Relaxed structures: Fm-3m Al(111) on Imma BaAg2(011)

8 cells of Al(111) on 2 of BaAg2(011), with [1-21] along [100]; the film is strained by +2.8% and +1.6% in the plane and −1.6% along its normal. The learned potential PET-MAD placed the film on the substrate, for up to three pairs of terminations. DFT then relaxed up to 6 Å on each side of the interface, with the rest of the substrate held and the rest of the film rigid, and the same atoms of each slab alone.

The interface (Ag16Al48Ba8), relaxed in r2SCAN+rVV10:
72
Lattice="4.9495 0 0 0 11.5626 0 0 0 38.4" pbc="T T F"
Ba 0.002 2.184 7.601
Ba 2.477 7.965 7.601
Ag 0.004 5.672 8.036
Ag 2.479 11.453 8.036
Ag 2.479 4.563 8.653
Ag 0.004 10.345 8.653
Ag 2.478 2.035 9.96
Ag 0.004 7.817 9.96
Ag 0.003 0.983 10.94
Ag 2.478 6.764 10.94
Ba 4.947 4.423 11.059
Ba 2.472 10.204 11.059
Ag 2.466 5.159 13.246
Ag 0.006 10.944 13.248
Ba 2.476 1.793 13.721
Ba 4.948 7.573 13.71
Ag 4.944 4.112 14.472
Ag 2.479 9.892 14.464
Ba 2.47 5.208 16.506
Ba 0.001 10.961 16.511
Ag 4.79 2.869 17.103
Ag 2.605 8.645 17.087
Ag 2.309 1.682 17.365
Ag 0.137 7.466 17.369
Al 3.83 1.536 19.486
Al 1.282 3.103 19.454
Al 3.582 7.327 19.498
Al 1.186 8.881 19.458
Al 1.312 0.179 19.561
Al 3.731 4.427 19.555
Al 1.151 5.946 19.561
Al 3.676 10.224 19.562
Al 2.909 0.137 21.813
Al 0.436 1.601 21.793
Al 2.895 3.016 21.786
Al 0.415 4.483 21.809
Al 2.875 5.92 21.824
Al 0.389 7.383 21.779
Al 2.866 8.8 21.784
Al 0.413 10.254 21.826
Al 4.553 0.14 24.087
Al 2.078 1.585 24.087
Al 4.553 3.031 24.087
Al 2.078 4.476 24.087
Al 4.553 5.921 24.087
Al 2.078 7.367 24.087
Al 4.553 8.812 24.087
Al 2.078 10.258 24.087
Al 1.253 0.14 26.348
Al 3.728 1.585 26.348
Al 1.253 3.031 26.348
Al 3.728 4.476 26.348
Al 1.253 5.921 26.348
Al 3.728 7.367 26.348
Al 1.253 8.812 26.348
Al 3.728 10.258 26.348
Al 2.914 0.137 28.605
Al 0.439 1.582 28.605
Al 2.914 3.027 28.605
Al 0.439 4.473 28.605
Al 2.914 5.918 28.605
Al 0.439 7.363 28.605
Al 2.914 8.809 28.605
Al 0.439 10.254 28.605
Al 4.569 0.131 30.893
Al 2.094 1.576 30.893
Al 4.569 3.021 30.893
Al 2.094 4.467 30.893
Al 4.569 5.912 30.893
Al 2.094 7.357 30.893
Al 4.569 8.803 30.893
Al 2.094 10.248 30.893

The strained slab of Fm-3m Al(111) alone (Al48), relaxed in r2SCAN+rVV10:
48
Lattice="4.9495 0 0 0 11.5626 0 0 0 25.6" pbc="T T F"
Al 1.23 0.136 7.125
Al 3.705 1.581 7.125
Al 1.23 3.026 7.125
Al 3.705 4.471 7.125
Al 1.23 5.917 7.125
Al 3.705 7.362 7.125
Al 1.23 8.807 7.125
Al 3.705 10.253 7.125
Al 2.887 0.132 9.413
Al 0.412 1.577 9.413
Al 2.887 3.022 9.413
Al 0.412 4.468 9.413
Al 2.887 5.913 9.413
Al 0.412 7.358 9.413
Al 2.887 8.804 9.413
Al 0.412 10.249 9.413
Al 4.543 0.132 11.67
Al 2.068 1.577 11.67
Al 4.543 3.023 11.67
Al 2.068 4.468 11.67
Al 4.543 5.913 11.67
Al 2.068 7.359 11.67
Al 4.543 8.804 11.67
Al 2.068 10.249 11.67
Al 1.243 0.132 13.93
Al 3.718 1.577 13.93
Al 1.243 3.023 13.93
Al 3.718 4.468 13.93
Al 1.243 5.913 13.93
Al 3.718 7.359 13.93
Al 1.243 8.804 13.93
Al 3.718 10.249 13.93
Al 2.905 0.129 16.187
Al 0.43 1.574 16.187
Al 2.905 3.019 16.187
Al 0.43 4.465 16.187
Al 2.905 5.91 16.187
Al 0.43 7.355 16.187
Al 2.905 8.8 16.187
Al 0.43 10.246 16.187
Al 4.559 0.123 18.476
Al 2.084 1.568 18.476
Al 4.559 3.013 18.476
Al 2.084 4.459 18.476
Al 4.559 5.904 18.476
Al 2.084 7.349 18.476
Al 4.559 8.795 18.476
Al 2.084 10.24 18.476
